Relaxed structures from a DFT study of a neutral As atom on Si's site in clean Si(001)-2×1, with its top layer of As

They can include metastable forms and reference structures, such as a clean host or a free molecule. Learned potentials proposed many of the starting structures, and made any amorphous part.

A slab (As17H32Si207, net moment 1 μB), relaxed in r2SCAN+rVV10 with the first 64 atoms held:
256
Lattice="15.3748 0 0 0 15.3748 0 0 0 32.5" pbc="T T F"
H 1.133 1.922 6
H 2.711 1.922 6
H 4.977 1.922 6
H 6.554 1.922 6
H 8.82 1.922 6
H 10.398 1.922 6
H 12.664 1.922 6
H 14.242 1.922 6
H 1.133 5.766 6
H 2.711 5.766 6
H 4.977 5.766 6
H 6.554 5.766 6
H 8.82 5.766 6
H 10.398 5.766 6
H 12.664 5.766 6
H 14.242 5.766 6
H 1.133 9.609 6
H 2.711 9.609 6
H 4.977 9.609 6
H 6.554 9.609 6
H 8.82 9.609 6
H 10.398 9.609 6
H 12.664 9.609 6
H 14.242 9.609 6
H 1.133 13.453 6
H 2.711 13.453 6
H 4.977 13.453 6
H 6.554 13.453 6
H 8.82 13.453 6
H 10.398 13.453 6
H 12.664 13.453 6
H 14.242 13.453 6
Si 0 1.922 6.968
Si 3.844 1.922 6.968
Si 7.687 1.922 6.968
Si 11.531 1.922 6.968
Si 0 5.766 6.968
Si 3.844 5.766 6.968
Si 7.687 5.766 6.968
Si 11.531 5.766 6.968
Si 0 9.609 6.968
Si 3.844 9.609 6.968
Si 7.687 9.609 6.968
Si 11.531 9.609 6.968
Si 0 13.453 6.968
Si 3.844 13.453 6.968
Si 7.687 13.453 6.968
Si 11.531 13.453 6.968
Si 0 0 8.327
Si 3.844 0 8.327
Si 7.687 0 8.327
Si 11.531 0 8.327
Si 0 3.844 8.327
Si 3.844 3.844 8.327
Si 7.687 3.844 8.327
Si 11.531 3.844 8.327
Si 0 7.687 8.327
Si 3.844 7.687 8.327
Si 7.687 7.687 8.327
Si 11.531 7.687 8.327
Si 0 11.531 8.327
Si 3.844 11.531 8.327
Si 7.687 11.531 8.327
Si 11.531 11.531 8.327
Si 1.922 0 9.68
Si 5.766 0 9.687
Si 9.609 0 9.68
Si 13.453 0 9.686
Si 1.922 3.843 9.68
Si 5.766 3.843 9.688
Si 9.609 3.843 9.68
Si 13.453 3.844 9.688
Si 1.922 7.687 9.681
Si 5.766 7.687 9.689
Si 9.609 7.687 9.681
Si 13.453 7.687 9.688
Si 1.922 11.531 9.68
Si 5.765 11.532 9.688
Si 9.609 11.531 9.68
Si 13.453 11.531 9.688
Si 1.922 1.922 11.036
Si 9.61 1.921 11.036
Si 13.453 1.921 11.048
Si 1.922 5.765 11.036
Si 9.61 5.765 11.035
Si 1.922 9.609 11.035
Si 9.61 9.609 11.036
Si 1.921 13.453 11.036
Si 9.61 13.453 11.036
Si 13.452 13.454 11.048
Si 5.766 1.921 11.05
Si 5.766 5.764 11.05
Si 13.453 5.766 11.051
Si 5.765 9.61 11.05
Si 13.453 9.609 11.051
Si 5.765 13.453 11.05
Si 0.008 1.922 12.401
Si 3.835 1.921 12.402
Si 7.697 1.922 12.402
Si 11.524 1.921 12.401
Si 0.009 5.765 12.402
Si 3.835 5.764 12.401
Si 7.697 5.765 12.401
Si 11.522 5.765 12.402
Si 0.009 9.61 12.402
Si 3.835 9.61 12.401
Si 7.696 9.61 12.401
Si 11.522 9.609 12.402
Si 0.007 13.454 12.4
Si 3.834 13.453 12.402
Si 7.697 13.454 12.402
Si 11.524 13.453 12.401
Si 0.014 0 13.76
Si 3.83 0 13.761
Si 7.702 0 13.761
Si 11.518 0 13.76
Si 0.013 3.843 13.76
Si 3.829 3.842 13.76
Si 7.703 3.843 13.76
Si 11.519 3.842 13.759
Si 0.015 7.687 13.761
Si 3.829 7.687 13.758
Si 7.702 7.688 13.758
Si 11.517 7.687 13.761
Si 0.012 11.533 13.758
Si 3.828 11.532 13.76
Si 7.702 11.532 13.76
Si 11.518 11.532 13.76
Si 1.921 0 15.149
Si 5.766 0 15.09
Si 9.61 0 15.149
Si 13.453 0 15.09
Si 1.921 3.841 15.147
Si 5.766 3.841 15.088
Si 9.612 3.84 15.148
Si 13.453 3.843 15.091
Si 1.924 7.688 15.15
Si 5.766 7.687 15.086
Si 9.608 7.687 15.15
Si 13.453 7.687 15.092
Si 1.919 11.535 15.147
Si 5.765 11.534 15.088
Si 9.61 11.533 15.147
Si 13.453 11.531 15.091
Si 5.766 1.922 16.438
Si 13.453 1.922 16.438
Si 5.766 5.763 16.431
Si 13.454 5.765 16.439
Si 5.766 9.611 16.431
Si 13.453 9.61 16.439
Si 5.766 13.453 16.438
Si 13.453 13.452 16.438
Si 1.922 1.921 16.521
Si 9.611 1.919 16.521
Si 1.919 5.767 16.52
Si 9.614 5.766 16.519
Si 1.918 9.61 16.518
Si 9.612 9.608 16.52
Si 1.92 13.456 16.521
Si 9.61 13.453 16.521
Si 3.889 1.921 17.838
Si 7.644 1.918 17.837
Si 11.577 1.921 17.839
Si 15.33 1.921 17.839
Si 7.643 5.749 17.826
Si 3.889 5.753 17.829
Si 11.576 5.764 17.841
Si 15.331 5.765 17.841
Si 3.888 9.626 17.825
Si 7.642 9.621 17.829
Si 11.575 9.609 17.841
Si 15.33 9.61 17.841
Si 3.887 13.457 17.837
Si 7.643 13.454 17.838
Si 11.576 13.453 17.839
Si 15.33 13.454 17.839
Si 3.839 7.692 19.141
Si 7.691 7.683 19.144
Si 3.908 0.001 19.199
Si 7.623 -0.002 19.199
Si 11.596 0 19.199
Si 15.311 -0.001 19.199
Si 3.909 3.841 19.199
Si 7.622 3.839 19.197
Si 11.597 3.842 19.199
Si 15.31 3.843 19.199
Si 11.599 7.686 19.199
Si 15.307 7.688 19.199
Si 3.91 11.535 19.196
Si 7.623 11.533 19.199
Si 11.597 11.531 19.199
Si 15.31 11.532 19.199
Si 1.922 0 20.424
Si 9.61 -0.001 20.425
Si 1.922 3.843 20.425
Si 9.61 3.841 20.424
Si 1.91 7.689 20.438
Si 9.621 7.685 20.439
Si 1.923 11.533 20.424
Si 9.611 11.531 20.425
Si 5.766 0 20.685
Si 13.453 0 20.685
Si 5.767 3.841 20.683
Si 13.453 3.842 20.687
As 5.765 7.686 20.684
Si 13.453 7.687 20.688
Si 5.765 11.533 20.682
Si 13.454 11.532 20.687
Si 1.922 1.922 21.729
Si 9.611 1.92 21.729
Si 1.922 5.762 21.731
Si 9.611 5.759 21.733
Si 1.922 9.615 21.733
Si 9.611 9.612 21.731
Si 1.921 13.454 21.728
Si 9.609 13.452 21.729
Si 5.767 1.923 22.1
Si 13.454 1.92 22.096
Si 13.454 5.765 22.096
Si 13.453 9.609 22.096
Si 5.765 13.451 22.1
Si 13.453 13.454 22.097
Si 5.768 5.705 22.159
Si 5.765 9.667 22.156
Si 0.178 1.922 23.255
Si 3.668 1.923 23.255
Si 7.866 1.921 23.256
Si 11.356 1.919 23.255
Si 0.175 5.766 23.258
Si 3.656 5.771 23.269
Si 7.878 5.767 23.271
Si 11.359 5.762 23.259
Si 0.174 9.612 23.259
Si 3.655 9.606 23.27
Si 7.876 9.602 23.268
Si 11.357 9.608 23.258
Si 0.176 13.455 23.255
Si 3.666 13.453 23.255
Si 7.864 13.451 23.255
Si 11.355 13.452 23.255
As 0.647 0.001 24.683
As 3.2 0 24.682
As 8.331 -0.001 24.683
As 0.643 3.843 24.684
As 3.198 3.842 24.686
As 8.337 3.837 24.689
As 10.893 3.838 24.686
As 0.635 7.689 24.687
As 3.192 7.688 24.698
As 8.34 7.686 24.7
As 10.896 7.684 24.687
As 0.641 11.535 24.685
As 3.197 11.536 24.688
As 8.333 11.532 24.686
As 10.888 11.531 24.684
As 10.884 15.373 24.682

A slab (As17H32Si207, net moment 0.7 μB), relaxed in r2SCAN+rVV10 with the first 64 atoms held:
256
Lattice="15.3748 0 0 0 15.3748 0 0 0 32.5" pbc="T T F"
H 1.133 1.922 6
H 2.711 1.922 6
H 4.977 1.922 6
H 6.554 1.922 6
H 8.82 1.922 6
H 10.398 1.922 6
H 12.664 1.922 6
H 14.242 1.922 6
H 1.133 5.766 6
H 2.711 5.766 6
H 4.977 5.766 6
H 6.554 5.766 6
H 8.82 5.766 6
H 10.398 5.766 6
H 12.664 5.766 6
H 14.242 5.766 6
H 1.133 9.609 6
H 2.711 9.609 6
H 4.977 9.609 6
H 6.554 9.609 6
H 8.82 9.609 6
H 10.398 9.609 6
H 12.664 9.609 6
H 14.242 9.609 6
H 1.133 13.453 6
H 2.711 13.453 6
H 4.977 13.453 6
H 6.554 13.453 6
H 8.82 13.453 6
H 10.398 13.453 6
H 12.664 13.453 6
H 14.242 13.453 6
Si 0 1.922 6.968
Si 3.844 1.922 6.968
Si 7.687 1.922 6.968
Si 11.531 1.922 6.968
Si 0 5.766 6.968
Si 3.844 5.766 6.968
Si 7.687 5.766 6.968
Si 11.531 5.766 6.968
Si 0 9.609 6.968
Si 3.844 9.609 6.968
Si 7.687 9.609 6.968
Si 11.531 9.609 6.968
Si 0 13.453 6.968
Si 3.844 13.453 6.968
Si 7.687 13.453 6.968
Si 11.531 13.453 6.968
Si 0 0 8.327
Si 3.844 0 8.327
Si 7.687 0 8.327
Si 11.531 0 8.327
Si 0 3.844 8.327
Si 3.844 3.844 8.327
Si 7.687 3.844 8.327
Si 11.531 3.844 8.327
Si 0 7.687 8.327
Si 3.844 7.687 8.327
Si 7.687 7.687 8.327
Si 11.531 7.687 8.327
Si 0 11.531 8.327
Si 3.844 11.531 8.327
Si 7.687 11.531 8.327
Si 11.531 11.531 8.327
Si 1.922 0 9.68
Si 5.765 0 9.688
Si 9.609 0 9.679
Si 13.453 0 9.688
Si 1.922 3.844 9.68
Si 5.766 3.844 9.688
Si 9.609 3.843 9.68
Si 13.453 3.843 9.688
Si 1.922 7.687 9.68
Si 5.766 7.687 9.688
Si 9.609 7.687 9.68
Si 13.453 7.687 9.688
Si 1.922 11.531 9.68
Si 5.766 11.531 9.688
Si 9.609 11.532 9.68
Si 13.453 11.531 9.688
Si 1.923 1.922 11.036
Si 9.61 1.922 11.035
Si 1.922 5.765 11.035
Si 9.609 5.765 11.034
Si 1.922 9.609 11.035
Si 9.609 9.61 11.034
Si 1.921 13.452 11.036
Si 9.609 13.453 11.035
Si 5.766 1.922 11.051
Si 13.453 1.921 11.05
Si 5.766 5.766 11.05
Si 13.453 5.766 11.05
Si 5.765 9.609 11.05
Si 13.453 9.609 11.05
Si 5.765 13.454 11.05
Si 13.453 13.453 11.051
Si 0.009 1.922 12.402
Si 3.835 1.923 12.403
Si 7.697 1.922 12.402
Si 11.523 1.921 12.401
Si 0.009 5.766 12.401
Si 3.835 5.766 12.401
Si 7.697 5.766 12.4
Si 11.522 5.765 12.401
Si 0.009 9.609 12.401
Si 3.835 9.609 12.401
Si 7.697 9.61 12.401
Si 11.521 9.609 12.4
Si 0.008 13.452 12.403
Si 3.834 13.452 12.402
Si 7.696 13.454 12.401
Si 11.521 13.453 12.402
Si 0.014 0.001 13.76
Si 3.83 -0.001 13.76
Si 7.701 0.001 13.76
Si 11.517 -0.001 13.76
Si 0.015 3.844 13.76
Si 3.83 3.845 13.761
Si 7.703 3.844 13.759
Si 11.517 3.844 13.758
Si 0.015 7.688 13.76
Si 3.829 7.687 13.76
Si 7.701 7.688 13.758
Si 11.518 7.686 13.758
Si 0.014 11.53 13.761
Si 3.828 11.53 13.76
Si 7.701 11.531 13.758
Si 11.516 11.53 13.759
Si 1.922 0 15.148
Si 5.765 0 15.089
Si 9.609 0 15.148
Si 13.453 0 15.089
Si 1.922 3.844 15.149
Si 5.768 3.844 15.089
Si 9.611 3.842 15.147
Si 13.453 3.843 15.089
Si 5.766 7.688 15.088
Si 9.609 7.687 15.147
Si 13.452 7.687 15.088
Si 1.921 11.531 15.149
Si 5.766 11.532 15.089
Si 9.608 11.533 15.147
Si 13.45 11.53 15.089
Si 1.922 7.687 15.15
Si 5.764 1.922 16.434
Si 13.455 1.921 16.434
Si 5.763 5.771 16.436
Si 13.457 5.769 16.435
Si 5.761 9.605 16.435
Si 13.455 9.604 16.436
Si 5.763 13.454 16.434
Si 13.454 13.453 16.434
Si 1.921 1.923 16.519
Si 9.609 1.923 16.52
Si 1.923 5.764 16.52
Si 9.611 5.763 16.517
Si 1.92 9.611 16.52
Si 9.607 9.611 16.517
Si 1.923 13.452 16.519
Si 9.61 13.452 16.52
Si 3.888 1.922 17.835
Si 7.641 1.92 17.832
Si 11.577 1.92 17.833
Si 15.331 1.921 17.835
Si 3.889 5.765 17.836
Si 7.646 5.754 17.832
Si 11.576 5.752 17.829
Si 15.332 5.763 17.837
Si 3.887 9.612 17.837
Si 7.642 9.623 17.829
Si 11.573 9.621 17.832
Si 15.33 9.61 17.836
Si 3.888 13.454 17.835
Si 7.641 13.454 17.833
Si 11.577 13.455 17.832
Si 15.331 13.453 17.835
Si 3.907 0 19.193
Si 7.618 0 19.193
Si 11.6 0 19.194
Si 15.311 0 19.193
Si 3.905 3.844 19.194
Si 7.614 3.838 19.196
Si 11.604 3.841 19.196
Si 15.315 3.841 19.195
Si 3.906 7.688 19.19
Si 7.549 7.69 19.164
Si 11.669 7.685 19.164
Si 15.313 7.687 19.19
Si 3.904 11.534 19.195
Si 7.614 11.534 19.196
Si 11.605 11.537 19.196
Si 15.314 11.53 19.194
Si 1.922 0 20.421
Si 9.609 0 20.411
Si 1.923 3.842 20.422
Si 9.61 3.836 20.4
Si 1.922 7.687 20.423
As 9.609 7.687 20.412
Si 1.922 11.533 20.422
Si 9.609 11.539 20.4
Si 5.762 0 20.678
Si 13.457 0 20.678
Si 5.759 3.841 20.682
Si 13.46 3.841 20.682
Si 5.746 7.689 20.696
Si 13.473 7.686 20.696
Si 5.759 11.534 20.682
Si 13.46 11.534 20.682
Si 1.922 1.921 21.725
Si 9.609 1.92 21.721
Si 1.923 5.765 21.723
Si 1.921 9.61 21.723
Si 1.921 13.454 21.725
Si 9.609 13.455 21.721
Si 9.611 5.722 21.756
Si 9.607 9.653 21.756
Si 5.76 1.92 22.09
Si 13.46 1.92 22.09
Si 5.749 5.762 22.091
Si 13.469 5.761 22.092
Si 5.75 9.614 22.092
Si 13.47 9.613 22.091
Si 5.758 13.455 22.09
Si 13.458 13.455 22.09
Si 7.86 1.921 23.239
Si 11.359 1.919 23.24
Si 7.842 5.781 23.249
Si 11.377 9.593 23.249
Si 7.859 13.455 23.24
Si 11.359 13.454 23.239
Si 0.18 1.922 23.252
Si 3.665 1.919 23.253
Si 0.187 5.764 23.257
Si 3.659 5.764 23.256
Si 11.377 5.778 23.25
Si 0.185 9.611 23.256
Si 3.657 9.611 23.257
Si 7.841 9.597 23.251
Si 0.179 13.455 23.253
Si 3.664 13.453 23.252
As 0.645 0 24.682
As 3.199 0 24.681
As 8.333 0 24.67
As 10.886 0 24.67
As 0.647 3.843 24.682
As 3.2 3.84 24.682
As 10.886 3.849 24.657
As 8.331 3.853 24.655
As 0.646 7.687 24.683
As 3.198 7.688 24.682
As 8.332 7.688 24.678
As 10.886 7.687 24.678
As 0.644 11.535 24.681
As 3.196 11.532 24.683
As 8.333 11.526 24.656
As 10.887 11.522 24.655

A slab (As17H32Si207, net moment 1 μB), relaxed in r2SCAN+rVV10 with the first 64 atoms held:
256
Lattice="15.3748 0 0 0 15.3748 0 0 0 32.5" pbc="T T F"
H 1.133 1.922 6
H 2.711 1.922 6
H 4.977 1.922 6
H 6.554 1.922 6
H 8.82 1.922 6
H 10.398 1.922 6
H 12.664 1.922 6
H 14.242 1.922 6
H 1.133 5.766 6
H 2.711 5.766 6
H 4.977 5.766 6
H 6.554 5.766 6
H 8.82 5.766 6
H 10.398 5.766 6
H 12.664 5.766 6
H 14.242 5.766 6
H 1.133 9.609 6
H 2.711 9.609 6
H 4.977 9.609 6
H 6.554 9.609 6
H 8.82 9.609 6
H 10.398 9.609 6
H 12.664 9.609 6
H 14.242 9.609 6
H 1.133 13.453 6
H 2.711 13.453 6
H 4.977 13.453 6
H 6.554 13.453 6
H 8.82 13.453 6
H 10.398 13.453 6
H 12.664 13.453 6
H 14.242 13.453 6
Si 0 1.922 6.968
Si 3.844 1.922 6.968
Si 7.687 1.922 6.968
Si 11.531 1.922 6.968
Si 0 5.766 6.968
Si 3.844 5.766 6.968
Si 7.687 5.766 6.968
Si 11.531 5.766 6.968
Si 0 9.609 6.968
Si 3.844 9.609 6.968
Si 7.687 9.609 6.968
Si 11.531 9.609 6.968
Si 0 13.453 6.968
Si 3.844 13.453 6.968
Si 7.687 13.453 6.968
Si 11.531 13.453 6.968
Si 0 0 8.327
Si 3.844 0 8.327
Si 7.687 0 8.327
Si 11.531 0 8.327
Si 0 3.844 8.327
Si 3.844 3.844 8.327
Si 7.687 3.844 8.327
Si 11.531 3.844 8.327
Si 0 7.687 8.327
Si 3.844 7.687 8.327
Si 7.687 7.687 8.327
Si 11.531 7.687 8.327
Si 0 11.531 8.327
Si 3.844 11.531 8.327
Si 7.687 11.531 8.327
Si 11.531 11.531 8.327
Si 1.922 0.001 9.681
Si 5.765 0 9.688
Si 9.61 -0.001 9.68
Si 13.453 0 9.688
Si 1.922 3.844 9.681
Si 5.766 3.843 9.688
Si 9.609 3.843 9.68
Si 13.453 3.843 9.689
Si 1.922 7.688 9.681
Si 5.766 7.689 9.688
Si 9.609 7.688 9.68
Si 13.453 7.688 9.688
Si 1.922 11.531 9.681
Si 5.765 11.532 9.688
Si 9.609 11.532 9.68
Si 13.453 11.531 9.688
Si 1.922 1.923 11.037
Si 5.765 1.922 11.049
Si 9.611 1.921 11.034
Si 13.454 1.921 11.049
Si 1.921 5.766 11.036
Si 5.765 5.766 11.049
Si 9.609 5.766 11.033
Si 1.921 9.609 11.037
Si 5.764 9.61 11.049
Si 9.609 9.61 11.034
Si 1.921 13.453 11.035
Si 9.608 13.453 11.035
Si 13.453 5.766 11.05
Si 13.453 9.609 11.05
Si 5.765 13.454 11.05
Si 13.453 13.453 11.05
Si 0.009 1.923 12.403
Si 3.836 1.922 12.403
Si 7.697 1.919 12.399
Si 11.524 1.918 12.399
Si 0.008 5.767 12.403
Si 3.836 5.766 12.401
Si 7.696 5.767 12.399
Si 11.52 5.766 12.401
Si 0.008 9.611 12.403
Si 3.835 9.61 12.403
Si 7.695 9.614 12.399
Si 11.521 9.611 12.4
Si 0.008 13.454 12.401
Si 3.833 13.454 12.401
Si 7.695 13.454 12.4
Si 11.521 13.453 12.4
Si 0.012 0.001 13.761
Si 3.826 0 13.76
Si 7.699 0.001 13.762
Si 0.015 3.844 13.761
Si 3.828 3.848 13.763
Si 7.702 3.842 13.754
Si 11.522 3.844 13.757
Si 0.012 7.689 13.762
Si 3.826 7.684 13.763
Si 7.699 7.691 13.756
Si 11.519 7.686 13.76
Si 0.013 11.532 13.761
Si 3.826 11.534 13.761
Si 7.7 11.533 13.761
Si 11.517 11.532 13.761
Si 11.517 15.372 13.76
Si 13.451 0 15.091
Si 5.772 3.833 15.088
Si 9.609 3.827 15.138
Si 13.453 3.843 15.092
Si 5.768 7.702 15.087
Si 9.604 7.703 15.142
Si 13.451 7.69 15.094
Si 5.763 11.536 15.089
Si 9.608 11.535 15.148
Si 13.452 11.533 15.091
Si 5.762 15.373 15.09
Si 9.609 15.371 15.147
Si 1.919 0.001 15.15
Si 1.922 3.845 15.152
Si 1.92 7.69 15.152
Si 1.92 11.534 15.15
Si 5.758 1.917 16.437
Si 13.453 1.921 16.438
Si 5.703 5.768 16.406
Si 13.451 5.766 16.435
Si 5.758 9.616 16.437
Si 13.452 9.612 16.438
Si 5.761 13.455 16.439
Si 13.451 13.455 16.438
Si 1.917 1.923 16.522
Si 9.61 1.917 16.519
Si 1.918 5.767 16.52
Si 9.677 5.761 16.468
Si 1.916 9.613 16.522
Si 9.609 9.617 16.52
Si 1.919 13.454 16.522
Si 9.608 13.453 16.522
Si 3.881 1.923 17.84
Si 7.641 1.915 17.824
Si 11.575 1.923 17.839
Si 15.328 1.922 17.84
As 7.644 5.768 17.84
Si 15.326 5.767 17.844
Si 3.881 9.615 17.841
Si 7.639 9.62 17.826
Si 11.574 9.614 17.839
Si 15.328 9.611 17.84
Si 3.883 13.456 17.838
Si 7.64 13.454 17.836
Si 11.574 13.455 17.838
Si 15.327 13.454 17.84
Si 3.874 5.77 17.857
Si 11.586 5.767 17.851
Si 3.903 0.001 19.199
Si 7.62 0.003 19.202
Si 11.595 0.001 19.198
Si 15.308 0.001 19.2
Si 3.897 3.843 19.203
Si 7.622 3.787 19.242
Si 11.598 3.843 19.202
Si 15.307 3.843 19.2
Si 3.898 7.695 19.203
Si 7.618 7.749 19.246
Si 11.6 7.693 19.199
Si 15.307 7.69 19.2
Si 3.899 11.537 19.201
Si 7.617 11.532 19.203
Si 11.591 11.535 19.2
Si 15.306 11.532 19.199
Si 1.919 0.003 20.428
Si 9.608 0.002 20.423
Si 1.913 3.846 20.432
Si 9.62 3.851 20.434
Si 1.914 7.692 20.432
Si 9.621 7.683 20.432
Si 1.914 11.534 20.429
Si 9.604 11.533 20.424
Si 5.761 0.004 20.683
Si 13.452 0.002 20.684
Si 13.452 3.844 20.688
Si 5.746 3.853 20.691
Si 5.746 7.688 20.695
Si 13.454 7.69 20.687
Si 5.757 11.533 20.684
Si 13.448 11.533 20.684
Si 1.917 1.923 21.734
Si 9.6 1.921 21.73
Si 1.916 5.769 21.734
Si 9.605 5.768 21.74
Si 1.914 9.614 21.735
Si 9.601 9.613 21.73
Si 1.916 13.456 21.732
Si 9.603 13.456 21.728
Si 5.76 1.924 22.095
Si 13.45 1.922 22.096
Si 5.756 5.77 22.105
Si 13.449 5.767 22.096
Si 5.758 9.615 22.098
Si 13.449 9.612 22.095
Si 5.758 13.456 22.093
Si 13.448 13.455 22.094
Si 0.17 1.924 23.258
Si 3.661 1.925 23.261
Si 7.856 1.926 23.255
Si 11.35 1.925 23.255
Si 0.17 5.769 23.26
Si 3.659 5.769 23.263
Si 7.856 5.769 23.262
Si 11.354 5.767 23.261
Si 0.169 9.614 23.26
Si 3.659 9.613 23.262
Si 7.857 9.611 23.255
Si 11.351 9.608 23.255
Si 0.17 13.457 23.258
Si 3.662 13.455 23.257
Si 7.856 13.457 23.252
Si 11.351 13.455 23.252
As 0.641 0.002 24.685
As 3.19 0.002 24.685
As 8.326 0.003 24.679
As 10.876 0.003 24.678
As 0.642 3.847 24.685
As 3.19 3.845 24.688
As 8.329 3.847 24.684
As 10.879 3.844 24.684
As 0.638 7.692 24.687
As 3.187 7.693 24.688
As 8.329 7.691 24.686
As 10.879 7.69 24.683
As 0.641 11.538 24.685
As 3.19 11.535 24.687
As 8.33 11.535 24.678
As 10.879 11.531 24.678
